Relaxed structures: Fm-3m Al(111) on Fm-3m SrTe(100)

10 cells of Al(111) on 3 of SrTe(100), with [1-21] along [011]; the film is strained by +0.8% and −3.0% in the plane and +1.2% along its normal. The learned potential PET-MAD placed the film on the substrate, for up to three pairs of terminations. DFT then relaxed up to 6 Å on each side of the interface, with the rest of the substrate held and the rest of the film rigid, and the same atoms of each slab alone.

The interface (Al60Sr18Te18), relaxed in r2SCAN+rVV10:
96
Lattice="4.723 0 0 0 14.169 0 0 0 44.8" pbc="T T F"
Te 0.004 0.004 6.669
Te 0.004 4.727 6.669
Te 0.004 9.45 6.669
Sr 2.368 2.364 6.795
Sr 2.368 7.087 6.795
Sr 2.368 11.81 6.795
Sr 0.007 0.005 10.011
Sr 0.007 4.728 10.011
Sr 0.007 9.45 10.011
Te 2.365 2.365 10.053
Te 2.365 7.089 10.053
Te 2.365 11.812 10.053
Te 0 0 13.361
Sr 2.361 2.361 13.361
Te 0 4.723 13.361
Sr 2.361 7.085 13.361
Te 0 9.446 13.361
Sr 2.361 11.807 13.361
Sr 0 0 16.7
Te 2.361 2.361 16.7
Sr 0 4.723 16.7
Te 2.361 7.085 16.7
Sr 0 9.446 16.7
Te 2.361 11.807 16.7
Sr 2.362 2.367 20.008
Te 0 4.722 20.006
Sr 2.361 7.085 19.997
Te 0.001 9.452 20.035
Sr 2.363 11.808 20.011
Te 0.001 0.001 20.057
Te 2.363 2.407 23.324
Sr 0.002 4.751 23.313
Te 2.362 7.066 23.286
Te 2.362 11.8 23.328
Sr 4.718 0.032 23.404
Sr 4.721 9.403 23.371
Al 2.411 11.659 26.22
Al 2.411 3.14 26.32
Al 2.413 5.992 26.44
Al 2.415 0.313 26.579
Al 0.043 1.744 26.635
Al 0.045 7.403 26.615
Al 2.415 8.83 26.555
Al 0.043 4.564 26.666
Al 0.043 10.259 26.668
Al 0.042 13.052 26.664
Al 4.021 0.322 28.918
Al 1.667 1.754 28.877
Al 4.007 3.155 28.906
Al 1.683 4.567 28.857
Al 4.01 5.989 28.904
Al 1.662 7.398 28.882
Al 4.018 8.822 28.912
Al 1.677 10.253 28.872
Al 4.003 11.656 28.913
Al 1.674 13.058 28.878
Al 0.89 0.322 31.215
Al 3.252 1.738 31.215
Al 0.89 3.155 31.215
Al 3.252 4.572 31.215
Al 0.89 5.989 31.215
Al 3.252 7.406 31.215
Al 0.89 8.823 31.215
Al 3.252 10.24 31.215
Al 0.89 11.657 31.215
Al 3.252 13.074 31.215
Al 2.465 0.322 33.538
Al 0.103 1.738 33.538
Al 2.465 3.155 33.538
Al 0.103 4.572 33.538
Al 2.465 5.989 33.538
Al 0.103 7.406 33.538
Al 2.465 8.823 33.538
Al 0.103 10.24 33.538
Al 2.465 11.657 33.538
Al 0.103 13.074 33.538
Al 4.072 0.317 35.854
Al 1.71 1.734 35.854
Al 4.072 3.151 35.854
Al 1.71 4.568 35.854
Al 4.072 5.985 35.854
Al 1.71 7.402 35.854
Al 4.072 8.819 35.854
Al 1.71 10.236 35.854
Al 4.072 11.652 35.854
Al 1.71 13.069 35.854
Al 0.94 0.31 38.19
Al 3.302 1.727 38.19
Al 0.94 3.144 38.19
Al 3.302 4.561 38.19
Al 0.94 5.978 38.19
Al 3.302 7.395 38.19
Al 0.94 8.812 38.19
Al 3.302 10.228 38.19
Al 0.94 11.645 38.19
Al 3.302 13.062 38.19

The strained slab of Fm-3m Al(111) alone (Al60), relaxed in r2SCAN+rVV10:
60
Lattice="4.723 0 0 0 14.169 0 0 0 25.6" pbc="T T F"
Al 2.443 0.336 6.987
Al 0.082 1.752 6.987
Al 2.443 3.169 6.987
Al 0.082 4.586 6.987
Al 2.443 6.003 6.987
Al 0.082 7.42 6.987
Al 2.443 8.837 6.987
Al 0.082 10.254 6.987
Al 2.443 11.671 6.987
Al 0.082 13.088 6.987
Al 4.036 0.332 9.322
Al 1.675 1.749 9.322
Al 4.036 3.166 9.322
Al 1.675 4.582 9.322
Al 4.036 5.999 9.322
Al 1.675 7.416 9.322
Al 4.036 8.833 9.322
Al 1.675 10.25 9.322
Al 4.036 11.667 9.322
Al 1.675 13.084 9.322
Al 0.914 0.332 11.638
Al 3.275 1.749 11.638
Al 0.914 3.166 11.638
Al 3.275 4.583 11.638
Al 0.914 6 11.638
Al 3.275 7.417 11.638
Al 0.914 8.834 11.638
Al 3.275 10.251 11.638
Al 0.914 11.667 11.638
Al 3.275 13.084 11.638
Al 2.488 0.332 13.961
Al 0.127 1.749 13.961
Al 2.488 3.166 13.961
Al 0.127 4.583 13.961
Al 2.488 6 13.961
Al 0.127 7.417 13.961
Al 2.488 8.834 13.961
Al 0.127 10.251 13.961
Al 2.488 11.667 13.961
Al 0.127 13.084 13.961
Al 4.095 0.328 16.277
Al 1.734 1.745 16.277
Al 4.095 3.162 16.277
Al 1.734 4.579 16.277
Al 4.095 5.996 16.277
Al 1.734 7.412 16.277
Al 4.095 8.829 16.277
Al 1.734 10.246 16.277
Al 4.095 11.663 16.277
Al 1.734 13.08 16.277
Al 0.963 0.321 18.613
Al 3.325 1.738 18.613
Al 0.963 3.155 18.613
Al 3.325 4.572 18.613
Al 0.963 5.988 18.613
Al 3.325 7.405 18.613
Al 0.963 8.822 18.613
Al 3.325 10.239 18.613
Al 0.963 11.656 18.613
Al 3.325 13.073 18.613
